Relaxed structures from a DFT study of Ti on Si's site at the Frank partial of interstitial type in Si (Fd-3m)

They can include metastable forms and reference structures, such as a clean host or a free molecule. Learned potentials proposed many of the starting structures, and made any amorphous part.

The defect in the dipole's cell (Si623Ti, charge -2, net moment 2 μB), relaxed in r2SCAN:
624
Lattice="20.0514 -20.3168 -0.0005 20.2121 20.3168 -0.0013 0 0 15.3992" pbc="T T T"
Si 25.351 -12.398 0.018
Si 18.639 -9.759 0.018
Si 14.114 -9.142 0.006
Si 20.888 -9.016 0.036
Si 14.137 -6.754 0.042
Si 27.978 3.009 0.043
Si 25.569 6.792 0.032
Si 18.806 9.02 0.035
Si 25.589 9.182 -0.001
Si 21.055 9.77 0.014
Si 14.336 12.398 0.021
Si 25.368 -10.056 0.053
Si 27.654 -9.53 0.094
Si 27.651 -7.15 0.105
Si 20.92 -6.666 0.071
Si 29.916 -6.573 0.116
Si 23.198 -5.984 0.088
Si 16.371 -5.889 0.064
Si 23.258 -3.613 0.121
Si 16.392 -3.51 0.113
Si 25.538 -2.904 0.137
Si 11.806 -2.804 0.118
Si 18.67 -2.735 0.119
Si 21.053 2.747 0.114
Si 23.332 3.525 0.099
Si 16.46 3.604 0.131
Si 23.34 5.907 0.055
Si 16.502 5.979 0.093
Si 9.777 6.557 0.127
Si 18.782 6.668 0.071
Si 12.043 7.136 0.113
Si 12.04 9.516 0.095
Si 14.324 10.054 0.055
Si 29.932 -4.183 0.164
Si 25.653 -0.501 0.17
Si 18.727 -0.363 0.181
Si 21.005 0.374 0.174
Si 14.172 2.895 0.161
Si 9.757 4.162 0.173
Si 14.182 0.476 0.275
Si 11.921 -0.292 0.424
Ti 28.095 0.411 0.448
Si 8.297 -1.337 1.475
Si 6.009 -1.136 1.602
Si 33.638 1.157 1.642
Si 31.343 1.375 1.576
Si 33.696 -1.108 1.677
Si 5.947 1.125 1.659
Si 3.836 1.954 1.746
Si 37.793 1.98 1.749
Si 22.078 18.35 1.739
Si 19.73 -19.146 1.762
Si 17.545 -15.994 1.846
Si 6.395 -4.766 1.843
Si 8.514 -3.632 1.843
Si 35.812 -1.938 1.75
Si 31.174 3.687 1.849
Si 22.132 16.008 1.838
Si 19.929 19.159 1.76
Si 24.111 -16.064 1.873
Si 19.742 -15.205 1.861
Si 26.438 -13.256 1.942
Si 13.07 -13.191 1.877
Si 19.742 -12.873 1.901
Si 15.253 -12.22 1.895
Si 21.979 -12.148 1.92
Si 15.264 -9.861 1.929
Si 10.804 -9.558 1.897
Si 17.495 -9.012 1.947
Si 10.864 -7.184 1.891
Si 33.325 -4.735 1.908
Si 35.618 -4.242 1.876
Si 6.357 4.737 1.898
Si 33.296 4.799 1.852
Si 28.834 7.233 1.894
Si 22.205 9.029 1.941
Si 28.888 9.603 1.898
Si 24.432 9.891 1.922
Si 17.709 12.154 1.919
Si 24.441 12.248 1.887
Si 19.944 12.884 1.898
Si 26.627 13.224 1.868
Si 13.251 13.255 1.946
Si 19.937 15.216 1.858
Si 28.739 -10.446 2.023
Si 22.004 -9.813 1.958
Si 24.281 -9.189 1.98
Si 31.002 -7.506 2.03
Si 24.309 -6.827 2.011
Si 17.52 -6.649 1.985
Si 26.59 -6.209 2.034
Si 12.979 -6.016 1.972
Si 19.784 -5.878 2
Si 12.977 -3.584 2.034
Si 19.829 -3.513 2.037
Si 22.12 -2.785 2.045
Si 15.235 -2.729 2.045
Si 24.509 2.738 2.014
Si 19.897 3.527 2.034
Si 26.755 3.644 1.99
Si 19.926 5.892 1.997
Si 26.717 6.065 1.975
Si 13.111 6.204 2.041
Si 22.189 6.666 1.977
Si 15.392 6.825 2.015
Si 8.692 7.492 2.036
Si 15.414 9.188 1.981
Si 17.69 9.818 1.957
Si 10.957 10.434 2.023
Si 26.632 -3.806 2.061
Si 22.182 -0.406 2.09
Si 24.476 0.331 2.079
Si 17.583 0.423 2.112
Si 17.608 2.799 2.057
Si 10.793 3.154 2.133
Si 13.073 3.798 2.077
Si 28.922 -3.222 2.163
Si 15.316 -0.336 2.171
Si 10.877 0.718 2.425
Si 28.97 -0.833 2.513
Si 8.823 -0.067 3.338
Si 5.03 -1.927 3.55
Si 30.917 0.054 3.453
Si 32.59 -1.591 3.645
Si 7.146 1.595 3.579
Si 34.637 1.942 3.582
Si 20.745 -18.345 3.692
Si 2.874 -1.159 3.654
Si 36.822 -1.143 3.678
Si 2.833 1.154 3.671
Si 36.791 1.172 3.668
Si 18.912 18.357 3.689
Si 20.82 -16.002 3.782
Si 23.039 -15.266 3.801
Si 16.454 -15.224 3.779
Si 23.071 -12.953 3.842
Si 16.418 -12.901 3.816
Si 18.633 -12.097 3.831
Si 11.949 -10.22 3.823
Si 9.714 -6.532 3.806
Si 5.189 -4.216 3.758
Si 9.738 -4.145 3.791
Si 32.252 -3.876 3.835
Si 7.442 3.879 3.82
Si 29.955 4.181 3.797
Si 34.497 4.236 3.768
Si 29.979 6.568 3.81
Si 32.109 7.733 3.804
Si 27.742 10.258 3.822
Si 21.058 12.112 3.825
Si 27.796 12.619 3.8
Si 23.272 12.922 3.808
Si 16.616 12.959 3.841
Si 23.231 15.244 3.769
Si 16.643 15.274 3.802
Si 18.859 16.013 3.779
Si 25.352 -12.397 3.868
Si 25.37 -10.055 3.903
Si 18.642 -9.755 3.868
Si 27.656 -9.527 3.945
Si 14.107 -9.151 3.857
Si 20.893 -9.01 3.886
Si 14.135 -6.759 3.893
Si 20.925 -6.658 3.921
Si 23.205 -5.971 3.938
Si 16.369 -5.891 3.913
Si 27.902 2.818 3.934
Si 23.341 3.519 3.933
Si 23.34 5.904 3.903
Si 16.502 5.979 3.941
Si 18.782 6.668 3.919
Si 25.563 6.801 3.89
Si 18.805 9.02 3.884
Si 25.584 9.189 3.855
Si 12.041 9.517 3.945
Si 21.055 9.77 3.862
Si 14.325 10.052 3.905
Si 14.338 12.396 3.871
Si 27.659 -7.146 3.957
Si 29.933 -6.594 3.986
Si 29.947 -4.213 4.038
Si 23.257 -3.595 3.971
Si 16.392 -3.511 3.961
Si 25.544 -2.886 3.991
Si 11.806 -2.804 3.969
Si 18.671 -2.735 3.965
Si 18.734 -0.363 4.023
Si 21.017 0.373 4.007
Si 21.058 2.747 3.958
Si 14.172 2.894 4.009
Si 16.459 3.604 3.979
Si 9.756 4.161 4.023
Si 9.777 6.557 3.976
Si 12.043 7.137 3.962
Si 25.557 -0.463 4.074
Si 14.181 0.475 4.122
Si 11.92 -0.293 4.272
Si 27.832 0.275 4.253
Si 8.294 -1.337 5.326
Si 31.411 1.35 5.401
Si 6.005 -1.135 5.454
Si 5.943 1.125 5.51
Si 33.693 1.149 5.504
Si 19.732 -19.146 5.615
Si 35.866 -1.949 5.625
Si 33.767 -1.113 5.573
Si 3.831 1.953 5.599
Si 37.796 1.981 5.605
Si 22.076 18.352 5.589
Si 19.926 19.159 5.612
Si 24.11 -16.065 5.723
Si 17.548 -15.993 5.698
Si 19.745 -15.204 5.712
Si 13.066 -13.2 5.726
Si 15.25 -12.224 5.744
Si 10.801 -9.563 5.745
Si 10.865 -7.188 5.739
Si 6.394 -4.764 5.694
Si 35.629 -4.25 5.73
Si 8.513 -3.631 5.693
Si 31.179 3.654 5.698
Si 6.356 4.736 5.748
Si 33.294 4.788 5.702
Si 28.828 7.218 5.742
Si 28.889 9.592 5.744
Si 24.439 12.252 5.739
Si 19.944 12.884 5.747
Si 26.625 13.227 5.72
Si 19.938 15.216 5.708
Si 22.132 16.011 5.687
Si 26.438 -13.256 5.792
Si 19.745 -12.872 5.751
Si 21.981 -12.146 5.77
Si 15.263 -9.865 5.778
Si 22.006 -9.81 5.807
Si 24.283 -9.185 5.829
Si 17.493 -9.014 5.796
Si 17.518 -6.652 5.834
Si 12.978 -6.017 5.821
Si 19.781 -5.881 5.849
Si 33.335 -4.738 5.756
Si 19.924 5.891 5.846
Si 26.72 6.037 5.809
Si 22.186 6.664 5.824
Si 22.203 9.029 5.79
Si 15.415 9.187 5.831
Si 17.69 9.818 5.806
Si 24.428 9.895 5.774
Si 17.709 12.154 5.768
Si 13.257 13.252 5.799
Si 28.741 -10.448 5.873
Si 31.009 -7.519 5.892
Si 24.31 -6.821 5.86
Si 26.592 -6.204 5.882
Si 26.631 -3.794 5.912
Si 12.977 -3.585 5.883
Si 19.82 -3.517 5.887
Si 22.109 -2.789 5.898
Si 15.235 -2.729 5.893
Si 22.144 -0.412 5.946
Si 24.478 2.739 5.876
Si 17.607 2.799 5.904
Si 19.896 3.527 5.879
Si 26.734 3.596 5.857
Si 13.075 3.796 5.925
Si 13.112 6.201 5.889
Si 15.393 6.823 5.864
Si 8.692 7.49 5.886
Si 10.96 10.425 5.879
Si 28.909 -3.152 5.972
Si 15.315 -0.336 6.017
Si 24.415 0.342 5.977
Si 17.581 0.423 5.954
Si 10.794 3.153 5.982
Si 28.82 -0.706 6.28
Si 10.879 0.718 6.274
Si 8.825 -0.066 7.186
Si 30.852 0.072 7.246
Si 5.024 -1.924 7.402
Si 7.148 1.595 7.428
Si 20.738 -18.346 7.55
Si 32.533 -1.587 7.471
Si 2.866 -1.159 7.509
Si 2.827 1.154 7.525
Si 36.801 1.172 7.529
Si 34.649 1.944 7.451
Si 20.82 -16.002 7.633
Si 16.453 -15.224 7.629
Si 5.187 -4.212 7.608
Si 9.741 -4.147 7.639
Si 36.847 -1.142 7.551
Si 29.954 4.168 7.644
Si 34.496 4.236 7.621
Si 27.798 12.613 7.647
Si 23.228 15.249 7.619
Si 18.863 16.011 7.632
Si 18.93 18.355 7.553
Si 23.039 -15.266 7.651
Si 23.071 -12.952 7.692
Si 16.418 -12.901 7.665
Si 25.352 -12.397 7.717
Si 18.633 -12.098 7.68
Si 11.948 -10.224 7.671
Si 18.641 -9.756 7.718
Si 14.104 -9.154 7.705
Si 20.892 -9.011 7.735
Si 14.133 -6.762 7.742
Si 9.714 -6.533 7.653
Si 32.25 -3.878 7.676
Si 7.442 3.879 7.669
Si 29.978 6.558 7.656
Si 25.564 6.782 7.729
Si 32.105 7.728 7.652
Si 18.804 9.02 7.734
Si 25.587 9.177 7.697
Si 21.052 9.77 7.712
Si 27.743 10.251 7.667
Si 21.056 12.112 7.676
Si 14.343 12.393 7.722
Si 23.267 12.929 7.656
Si 16.621 12.955 7.694
Si 16.649 15.269 7.655
Si 25.37 -10.054 7.752
Si 27.657 -9.527 7.793
Si 27.655 -7.145 7.805
Si 20.921 -6.66 7.771
Si 29.921 -6.567 7.82
Si 23.201 -5.974 7.788
Si 16.367 -5.893 7.763
Si 23.246 -3.597 7.822
Si 16.387 -3.513 7.811
Si 25.533 -2.89 7.845
Si 11.807 -2.804 7.817
Si 18.664 -2.737 7.815
Si 21.042 2.747 7.81
Si 27.889 2.822 7.805
Si 23.319 3.525 7.794
Si 16.461 3.603 7.828
Si 23.333 5.906 7.753
Si 16.502 5.979 7.791
Si 9.777 6.554 7.826
Si 18.78 6.668 7.768
Si 12.045 7.128 7.812
Si 12.045 9.505 7.795
Si 14.327 10.05 7.755
Si 29.936 -4.167 7.862
Si 25.519 -0.467 7.947
Si 18.714 -0.365 7.872
Si 20.986 0.374 7.859
Si 14.173 2.894 7.859
Si 9.757 4.159 7.872
Si 14.183 0.476 7.971
Si 11.922 -0.292 8.121
Si 27.777 0.302 8.117
Si 8.297 -1.336 9.173
Si 31.363 1.343 9.237
Si 6.009 -1.135 9.302
Si 33.651 1.147 9.346
Si 33.714 -1.115 9.411
Si 5.947 1.125 9.36
Si 3.835 1.953 9.447
Si 22.075 18.352 9.45
Si 19.724 -19.146 9.476
Si 17.546 -15.994 9.55
Si 6.395 -4.763 9.54
Si 8.514 -3.63 9.54
Si 35.826 -1.944 9.468
Si 37.785 1.978 9.473
Si 31.173 3.65 9.55
Si 22.132 16.01 9.542
Si 19.926 19.159 9.48
Si 24.111 -16.064 9.573
Si 19.743 -15.205 9.562
Si 26.438 -13.257 9.641
Si 13.064 -13.202 9.574
Si 19.743 -12.873 9.601
Si 15.248 -12.226 9.593
Si 21.979 -12.148 9.619
Si 15.261 -9.867 9.627
Si 10.8 -9.563 9.592
Si 17.491 -9.016 9.646
Si 10.865 -7.189 9.587
Si 33.334 -4.738 9.601
Si 35.627 -4.248 9.575
Si 6.357 4.736 9.598
Si 33.29 4.787 9.553
Si 28.829 7.213 9.59
Si 22.202 9.03 9.639
Si 28.891 9.589 9.59
Si 24.426 9.899 9.611
Si 17.71 12.153 9.623
Si 24.438 12.255 9.58
Si 19.944 12.883 9.6
Si 26.624 13.228 9.563
Si 13.255 13.252 9.645
Si 19.938 15.215 9.562
Si 28.74 -10.451 9.721
Si 22.004 -9.812 9.657
Si 24.281 -9.188 9.678
Si 31.007 -7.52 9.719
Si 24.305 -6.825 9.71
Si 17.515 -6.654 9.684
Si 26.587 -6.211 9.732
Si 12.978 -6.017 9.669
Si 19.778 -5.883 9.699
Si 12.977 -3.585 9.732
Si 19.814 -3.52 9.737
Si 15.234 -2.729 9.744
Si 24.463 2.743 9.729
Si 19.893 3.528 9.735
Si 26.717 3.608 9.716
Si 19.922 5.892 9.696
Si 26.713 6.045 9.66
Si 13.113 6.2 9.742
Si 22.183 6.666 9.675
Si 15.393 6.823 9.715
Si 8.692 7.489 9.735
Si 15.415 9.187 9.683
Si 17.691 9.817 9.658
Si 10.959 10.424 9.717
Si 26.621 -3.804 9.761
Si 28.899 -3.162 9.816
Si 22.1 -2.792 9.75
Si 22.107 -0.415 9.793
Si 24.362 0.346 9.828
Si 17.577 0.423 9.809
Si 17.605 2.799 9.757
Si 10.794 3.153 9.832
Si 13.075 3.796 9.777
Si 15.313 -0.336 9.869
Si 28.803 -0.715 10.104
Si 10.88 0.717 10.123
Si 8.827 -0.067 11.036
Si 30.814 0.078 11.107
Si 5.035 -1.927 11.251
Si 32.497 -1.584 11.325
Si 7.151 1.595 11.278
Si 34.588 1.931 11.314
Si 20.748 -18.345 11.398
Si 2.88 -1.159 11.358
Si 36.799 -1.144 11.406
Si 2.836 1.154 11.374
Si 36.754 1.171 11.384
Si 18.895 18.357 11.406
Si 20.821 -16.002 11.483
Si 23.039 -15.267 11.501
Si 16.448 -15.229 11.478
Si 23.07 -12.954 11.541
Si 16.414 -12.905 11.514
Si 18.629 -12.101 11.529
Si 11.948 -10.222 11.518
Si 9.714 -6.531 11.5
Si 5.19 -4.216 11.458
Si 9.74 -4.145 11.488
Si 32.249 -3.883 11.52
Si 7.443 3.879 11.519
Si 29.952 4.165 11.496
Si 34.49 4.23 11.471
Si 29.981 6.558 11.505
Si 32.106 7.731 11.499
Si 25.58 9.198 11.536
Si 27.742 10.26 11.509
Si 21.059 12.111 11.526
Si 27.797 12.62 11.491
Si 23.273 12.921 11.507
Si 16.616 12.959 11.545
Si 23.232 15.243 11.469
Si 16.641 15.274 11.507
Si 18.856 16.012 11.482
Si 25.351 -12.4 11.566
Si 25.367 -10.059 11.601
Si 18.639 -9.759 11.567
Si 27.654 -9.535 11.641
Si 14.105 -9.153 11.554
Si 20.889 -9.014 11.585
Si 14.133 -6.76 11.591
Si 20.918 -6.663 11.621
Si 23.197 -5.979 11.637
Si 16.367 -5.892 11.613
Si 23.333 5.91 11.604
Si 16.502 5.979 11.643
Si 18.782 6.668 11.621
Si 25.552 6.816 11.566
Si 18.806 9.019 11.585
Si 12.041 9.515 11.644
Si 21.055 9.769 11.563
Si 14.325 10.053 11.605
Si 14.337 12.397 11.573
Si 27.652 -7.158 11.651
Si 29.923 -6.602 11.651
Si 29.946 -4.225 11.674
Si 23.241 -3.604 11.673
Si 16.388 -3.513 11.662
Si 25.525 -2.9 11.693
Si 11.807 -2.803 11.667
Si 18.665 -2.737 11.669
Si 18.715 -0.364 11.728
Si 20.987 0.375 11.722
Si 21.046 2.748 11.664
Si 27.871 2.834 11.657
Si 14.173 2.894 11.711
Si 23.325 3.526 11.658
Si 16.46 3.603 11.681
Si 9.757 4.161 11.722
Si 9.777 6.556 11.676
Si 12.043 7.136 11.662
Si 25.462 -0.477 11.772
Si 14.183 0.476 11.824
Si 27.697 0.297 11.898
Si 11.922 -0.292 11.972
Si 8.3 -1.337 13.025
Si 6.013 -1.136 13.153
Si 5.95 1.125 13.209
Si 33.575 1.147 13.216
Si 31.267 1.303 13.161
Si 19.725 -19.147 13.315
Si 35.772 -1.934 13.331
Si 33.643 -1.113 13.289
Si 3.839 1.954 13.297
Si 37.787 1.979 13.306
Si 22.079 18.349 13.289
Si 19.93 19.158 13.314
Si 24.112 -16.064 13.422
Si 17.545 -15.995 13.397
Si 19.742 -15.205 13.411
Si 13.062 -13.202 13.421
Si 15.247 -12.227 13.441
Si 10.802 -9.556 13.44
Si 10.863 -7.183 13.435
Si 6.396 -4.767 13.392
Si 35.615 -4.243 13.428
Si 8.515 -3.632 13.391
Si 31.16 3.641 13.408
Si 6.358 4.736 13.448
Si 33.281 4.783 13.397
Si 28.833 7.236 13.431
Si 28.888 9.605 13.432
Si 24.442 12.248 13.436
Si 19.944 12.883 13.448
Si 26.627 13.224 13.415
Si 19.937 15.215 13.409
Si 22.132 16.008 13.389
Si 26.438 -13.256 13.491
Si 19.742 -12.874 13.451
Si 21.978 -12.149 13.469
Si 15.261 -9.866 13.476
Si 22.003 -9.814 13.507
Si 24.28 -9.192 13.527
Si 17.492 -9.016 13.495
Si 17.517 -6.653 13.534
Si 12.979 -6.016 13.519
Si 19.78 -5.882 13.55
Si 33.323 -4.733 13.457
Si 19.925 5.892 13.548
Si 26.705 6.086 13.483
Si 22.187 6.667 13.528
Si 22.204 9.03 13.491
Si 15.414 9.188 13.532
Si 17.69 9.818 13.507
Si 24.432 9.891 13.47
Si 17.709 12.154 13.471
Si 13.248 13.256 13.496
Si 28.739 -10.449 13.572
Si 30.999 -7.509 13.578
Si 24.304 -6.83 13.559
Si 26.587 -6.221 13.576
Si 26.627 -3.818 13.606
Si 12.977 -3.584 13.582
Si 19.821 -3.517 13.588
Si 28.936 -3.229 13.609
Si 22.109 -2.79 13.605
Si 15.235 -2.729 13.595
Si 22.134 -0.409 13.649
Si 24.491 2.741 13.584
Si 17.606 2.799 13.608
Si 19.894 3.527 13.587
Si 26.726 3.678 13.556
Si 13.074 3.798 13.626
Si 13.112 6.203 13.59
Si 15.393 6.825 13.565
Si 8.692 7.49 13.585
Si 10.956 10.432 13.572
Si 15.315 -0.335 13.721
Si 24.401 0.332 13.707
Si 17.581 0.424 13.665
Si 10.794 3.154 13.682
Si 28.552 -0.869 13.855
Si 10.88 0.718 13.974
Si 8.828 -0.067 14.887
Si 5.032 -1.927 15.099
Si 30.622 0.07 15.059
Si 7.151 1.595 15.128
Si 34.612 1.941 15.132
Si 20.746 -18.345 15.241
Si 32.397 -1.564 15.2
Si 2.876 -1.16 15.204
Si 36.824 -1.142 15.231
Si 2.834 1.153 15.22
Si 36.772 1.173 15.219
Si 18.912 18.355 15.24
Si 20.82 -16.002 15.331
Si 23.039 -15.266 15.35
Si 16.447 -15.226 15.326
Si 5.19 -4.216 15.307
Si 9.739 -4.146 15.339
Si 34.489 4.236 15.314
Si 29.988 4.294 15.342
Si 27.798 12.615 15.346
Si 23.231 15.243 15.318
Si 18.856 16.012 15.33
Si 23.07 -12.953 15.391
Si 16.414 -12.903 15.364
Si 18.629 -12.1 15.379
Si 11.957 -10.197 15.369
Si 9.715 -6.534 15.353
Si 32.24 -3.874 15.382
Si 7.443 3.879 15.369
Si 30.011 6.641 15.353
Si 32.131 7.768 15.35
Si 27.746 10.253 15.366
Si 21.058 12.112 15.376
Si 23.272 12.921 15.357
Si 16.615 12.96 15.392
Si 16.639 15.275 15.354
